Relaxed surfaces of Bi12Sc15NbS20Ca16 (R3m)

Miller indices refer to the conventional cell with roughly a = 8.0 Å, c = 80.2 Å. A slab's termination, or an adsorbate's site, needn't be the most stable one. Unless it was free, the lattice is the bulk crystal's, which may come from another functional.

A (01-18) slab (24 Bi, 32 Ca, 2 Nb, 40 S and 30 Sc atoms, net moment 4.3 μB), relaxed in r2SCAN+rVV10 with the first 64 atoms held:
128
Lattice="8.0623 0 0 0 32.5389 0 0 0 24.0678" pbc="T T F"
Sc 2.017 26.685 10.37
Sc 6.045 26.685 10.37
Bi 4.031 28.827 10.447
Ca 2.016 22.827 10.518
Ca 6.047 22.827 10.518
S 0 24.857 10.515
S 4.031 24.858 10.518
Bi 0 28.825 10.457
Sc 2.013 30.967 10.52
Sc 6.05 30.967 10.52
Bi 0 0.575 10.6
Bi 4.031 0.574 10.63
S 0 12.828 10.644
S 4.031 12.838 10.643
Ca 2.014 14.836 10.617
Ca 6.048 14.836 10.617
S 0 16.84 10.598
S 4.031 16.841 10.598
Ca 2.016 18.837 10.571
Ca 6.046 18.837 10.571
S 0 20.848 10.557
S 4.031 20.848 10.556
Sc 2.016 2.712 10.672
Sc 6.046 2.712 10.672
S 0 8.817 10.675
S 4.031 8.81 10.721
Ca 2.04 10.841 10.651
Ca 6.022 10.841 10.651
Bi 0 4.862 10.819
Bi 4.031 4.861 10.753
Sc 2.017 7.006 10.832
Sc 6.045 7.006 10.832
Sc 0 24.685 13.236
Sc 4.031 24.694 13.239
Bi 2.008 26.835 13.309
Bi 6.054 26.835 13.309
Ca 0 16.839 13.436
Ca 4.031 16.839 13.435
S 2.015 18.851 13.419
S 6.047 18.851 13.419
Ca 0 20.829 13.381
Ca 4.031 20.829 13.381
S 2.017 22.862 13.379
S 6.045 22.862 13.379
Sc 0 28.998 13.405
Sc 4.031 28.967 13.387
Sc 0 0.714 13.536
S 2.051 6.848 13.533
S 6.011 6.848 13.533
Ca 0 8.818 13.549
Ca 4.031 8.869 13.549
S 2.01 10.836 13.499
S 6.053 10.836 13.499
Ca 0 12.833 13.477
Ca 4.031 12.837 13.483
S 2.016 14.843 13.461
S 6.046 14.843 13.461
Bi 2.037 31.137 13.463
Bi 6.026 31.137 13.463
Sc 4.031 0.791 13.589
Bi 1.969 2.911 13.616
Bi 6.093 2.911 13.616
Sc 4.031 5.01 13.693
Nb 0 5.142 13.787
Bi 2.023 30.876 7.324
Bi 6.039 30.876 7.324
Bi 1.997 2.693 7.511
Bi 6.065 2.693 7.511
Bi 2.05 6.974 7.623
Bi 6.012 6.974 7.623
Sc 0 0.504 7.726
Sc 4.031 0.536 7.746
S 2.015 18.804 7.721
S 6.047 18.804 7.721
S 2.016 22.817 7.67
S 6.047 22.817 7.67
S 2.014 26.845 7.674
S 6.048 26.845 7.674
Sc 0 28.703 7.679
Sc 4.031 28.693 7.674
S 2.02 14.788 7.766
S 6.042 14.788 7.766
Ca 0 16.794 7.823
Ca 4.031 16.791 7.823
Ca 0 20.8 7.783
Ca 4.031 20.8 7.783
Ca 0 24.785 7.754
Ca 4.031 24.785 7.756
Sc 4.031 4.799 7.882
S 1.984 10.763 7.866
S 6.079 10.763 7.866
Ca 0 12.808 7.889
Ca 4.031 12.757 7.883
Sc 0 4.856 7.957
Sc 0 8.971 8.139
Nb 4.031 9.064 8.262
Sc 2.016 22.751 15.909
Sc 6.047 22.751 15.909
Ca 2.014 14.876 16.231
Ca 6.048 14.876 16.231
Ca 2.016 18.871 16.171
Ca 6.047 18.871 16.171
S 0 20.938 16.174
S 4.031 20.938 16.174
Sc 2.015 26.923 16.17
Sc 6.047 26.923 16.17
Ca 1.99 6.901 16.284
Ca 6.072 6.901 16.284
Ca 2.017 10.88 16.27
Ca 6.045 10.88 16.27
S 0 12.885 16.339
S 4.031 12.884 16.336
S 0 16.9 16.295
S 4.031 16.899 16.295
Sc 2.022 31.202 16.339
Sc 6.041 31.202 16.339
Sc 1.989 3.034 16.387
Sc 6.073 3.034 16.387
S 4.031 4.861 16.358
S 0 8.884 16.386
S 4.031 8.87 16.393
S 0 4.855 16.473
Bi 0 24.772 16.456
Bi 4.031 24.773 16.456
Bi 0 29.045 16.578
Bi 4.031 29.038 16.573
Bi 0 0.841 16.721
Bi 4.031 0.862 16.753

A (01-18) slab (24 Bi, 32 Ca, 2 Nb, 40 S and 30 Sc atoms, net moment 4.1 μB), relaxed in r2SCAN+rVV10 with the first 64 atoms held:
128
Lattice="8.0623 0 0 0 32.5389 0 0 0 24.1628" pbc="T T F"
Sc 0 28.689 10.379
Sc 4.031 28.681 10.376
Bi 2.023 30.83 10.448
Bi 6.039 30.83 10.448
Sc 0 0.423 10.526
Sc 4.031 0.454 10.544
Ca 0 24.825 10.521
Ca 4.031 24.824 10.52
S 2.014 26.857 10.519
S 6.048 26.857 10.519
Bi 1.995 2.593 10.603
Bi 6.068 2.593 10.603
S 2.022 14.831 10.638
S 6.041 14.831 10.638
Ca 0 16.833 10.622
Ca 4.031 16.828 10.617
S 2.015 18.839 10.6
S 6.047 18.839 10.6
Ca 0 20.835 10.574
Ca 4.031 20.834 10.575
S 2.016 22.846 10.559
S 6.046 22.846 10.559
Sc 4.031 4.709 10.676
Sc 0 4.787 10.729
S 1.98 10.843 10.672
S 6.083 10.843 10.672
Ca 4.031 12.814 10.689
Ca 0 12.864 10.689
Bi 2.062 6.906 10.756
Bi 6 6.906 10.756
Sc 0 9.005 10.832
Nb 4.031 9.137 10.927
Sc 2.017 26.685 13.236
Sc 6.045 26.685 13.236
Bi 0 28.825 13.322
Bi 4.031 28.827 13.313
Ca 2.016 18.837 13.437
Ca 6.046 18.837 13.437
S 0 20.848 13.422
S 4.031 20.848 13.422
Ca 2.016 22.827 13.384
Ca 6.047 22.827 13.384
S 0 24.857 13.381
S 4.031 24.858 13.384
Sc 2.013 30.967 13.385
Sc 6.05 30.967 13.385
Bi 0 0.575 13.466
Bi 4.031 0.574 13.495
Sc 2.016 2.712 13.538
Sc 6.046 2.712 13.538
S 0 8.817 13.541
Ca 2.04 10.841 13.517
Ca 6.022 10.841 13.517
S 0 12.828 13.51
S 4.031 12.838 13.509
Ca 2.014 14.836 13.483
Ca 6.048 14.836 13.483
S 0 16.84 13.463
S 4.031 16.841 13.464
Bi 4.031 4.861 13.619
S 4.031 8.81 13.586
Bi 0 4.862 13.685
Sc 2.017 7.006 13.697
Sc 6.045 7.006 13.697
Bi 0 0.317 7.323
Bi 4.031 0.315 7.326
Bi 0 4.648 7.523
Bi 4.031 4.652 7.498
Bi 0 8.914 7.631
Sc 2.02 2.484 7.729
Sc 6.042 2.484 7.729
Bi 4.031 8.898 7.705
S 0 20.798 7.721
S 4.031 20.798 7.722
S 0 24.81 7.671
S 4.031 24.81 7.671
S 0 28.835 7.678
S 4.031 28.834 7.677
Sc 2.014 30.684 7.675
Sc 6.048 30.684 7.675
S 0 16.783 7.765
S 4.031 16.781 7.76
Ca 2.016 18.802 7.828
Ca 6.047 18.802 7.828
Ca 2.016 22.802 7.788
Ca 6.047 22.802 7.788
Ca 2.015 26.781 7.76
Ca 6.047 26.781 7.76
Sc 2.006 6.753 7.898
Sc 6.056 6.753 7.898
S 0 12.745 7.882
S 4.031 12.742 7.89
Ca 2.014 14.803 7.889
Ca 6.049 14.803 7.889
Sc 2.028 10.929 8.173
Sc 6.034 10.929 8.173
Sc 0 24.748 15.911
Sc 4.031 24.756 15.913
Ca 0 16.873 16.237
Ca 4.031 16.874 16.236
Ca 0 20.872 16.174
Ca 4.031 20.873 16.174
S 2.016 22.937 16.178
S 6.046 22.937 16.178
Sc 4.031 28.918 16.175
Sc 0 28.951 16.186
Sc 0 0.656 16.346
Ca 0 8.857 16.324
Ca 4.031 8.919 16.328
Ca 0 12.867 16.273
Ca 4.031 12.874 16.279
S 2.016 14.883 16.337
S 6.046 14.883 16.337
S 2.015 18.897 16.295
S 6.047 18.897 16.295
Sc 4.031 0.755 16.366
Sc 4.031 5.013 16.408
Nb 0 5.2 16.414
S 2.067 6.884 16.378
S 5.996 6.884 16.378
S 2.009 10.876 16.38
S 6.053 10.876 16.38
Bi 2.009 26.778 16.457
Bi 6.053 26.778 16.457
Bi 2.038 31.061 16.572
Bi 6.025 31.061 16.572
Bi 1.958 2.896 16.724
Bi 6.104 2.896 16.724

A (01-15) slab (24 Bi, 32 Ca, 2 Nb, 40 S and 30 Sc atoms, net moment 1.3 μB), relaxed in r2SCAN+rVV10 with the first 47 atoms held:
128
Lattice="8.0623 0 0 4.0311 29.1123 0 0 0 27.8201" pbc="T T F"
Bi 4.031 22.193 11.64
Ca 4.031 5.338 11.849
Ca 8.062 5.338 11.85
Sc 6.047 20.056 11.919
Sc 10.077 20.056 11.919
S 2.016 3.386 12.267
S 6.046 3.386 12.267
Bi 4.031 17.946 12.269
Bi 8.062 17.952 12.298
Sc 6.044 15.826 12.612
Sc 10.081 15.826 12.612
Ca 4.031 1.424 12.683
Ca 8.062 1.418 12.678
Bi 4.031 13.713 12.971
Bi 8.062 13.713 12.962
S 6.041 28.577 13.092
S 10.084 28.577 13.092
Sc 2.014 11.598 13.308
Sc 6.049 11.598 13.308
Ca 4.031 26.609 13.538
Ca 8.062 26.658 13.529
S 4.031 9.834 13.809
S 8.062 9.836 13.812
S 6.083 24.673 13.91
S 10.042 24.673 13.91
Ca 2.016 7.844 14.211
Ca 6.047 7.844 14.211
Sc 8.062 22.903 14.428
Nb 4.031 23.051 14.495
S 4.031 5.912 14.638
S 8.062 5.912 14.638
Bi 6 20.83 14.766
Bi 10.124 20.83 14.766
Ca 2.015 3.943 15.048
Ca 6.048 3.943 15.048
Sc 4.031 18.66 15.12
Sc 8.062 18.746 15.157
S 4.031 1.99 15.467
S 8.062 1.991 15.467
Bi 6.068 16.571 15.464
Bi 10.057 16.571 15.464
Sc 8.062 14.428 15.816
Sc 4.031 14.463 15.828
Ca 2.017 0.029 15.88
Ca 6.045 0.029 15.88
Bi 2.023 12.323 16.159
Bi 6.039 12.323 16.159
Bi 6.005 22.937 7.259
S 6.184 26.854 7.799
Ca 2.014 10.611 8.077
Ca 6.045 10.614 8.079
Bi 10.018 23.733 8.117
S 4.031 8.713 8.24
S 8.061 8.713 8.24
Sc 4.538 25.12 8.468
Ca 2.015 6.715 8.741
Ca 6.046 6.716 8.741
Sc 8.104 21.488 8.722
Nb 7.416 24.965 8.661
Bi 10.065 19.332 8.773
Sc 3.948 21.484 8.819
Bi 6.032 19.371 8.895
S 4.029 4.787 9.048
S 8.065 4.787 9.049
Bi 6.042 15.096 9.422
Bi 10.07 15.109 9.443
Sc 4.033 17.297 9.46
Sc 8.04 17.305 9.481
Ca 2.017 2.817 9.551
Ca 6.049 2.835 9.554
S 4.055 0.89 9.905
S 8.044 0.879 9.894
Sc 4.024 13.088 10.189
Sc 8.06 13.085 10.185
Ca 6.061 28.07 10.248
Ca 10.076 28.118 10.363
S 2.014 11.246 10.71
S 6.045 11.245 10.711
S 3.982 26.023 10.823
S 8.088 26.036 10.847
Ca 4.031 9.248 11.047
Ca 8.061 9.248 11.048
Sc 10.059 24.273 11.16
Sc 6.075 24.301 11.268
S 2.015 7.317 11.442
S 6.047 7.317 11.441
Bi 8.051 22.159 11.547
S 4.033 27.183 16.269
S 8.054 27.175 16.272
Sc 4.031 10.243 16.598
Sc 8.062 10.252 16.597
Ca 6.018 25.24 16.711
Ca 10.094 25.244 16.672
S 2.013 8.488 16.948
S 6.047 8.487 16.948
S 8.049 23.25 17.022
S 4.02 23.239 17.092
Ca 4.029 6.304 17.492
Ca 8.062 6.305 17.492
Sc 6.018 21.446 17.534
S 2.014 4.427 17.776
S 6.045 4.429 17.776
Sc 10.08 21.444 17.78
Ca 4.03 2.536 18.197
Ca 8.059 2.536 18.196
Bi 4.052 19.327 18.189
Bi 8.02 19.341 18.219
Sc 6.043 17.163 18.273
Sc 10.066 17.194 18.274
S 2.012 0.603 18.662
S 6.043 0.608 18.66
Bi 4.018 15.13 18.921
Bi 8.065 15.124 18.913
Sc 2.012 12.974 18.963
Sc 6.043 12.988 18.961
Ca 4.029 27.801 18.991
Ca 8.053 27.798 18.985
S 10.068 25.908 19.42
Sc 6.045 8.749 19.522
Sc 2.013 8.754 19.522
S 6.038 25.84 19.502
Bi 4.032 10.969 19.61
Bi 8.056 10.971 19.612
Ca 3.954 23.965 19.744
Ca 8.11 23.961 19.72
S 4.028 7.356 19.98
S 8.062 7.356 19.981
S 10.057 22.193 20.096
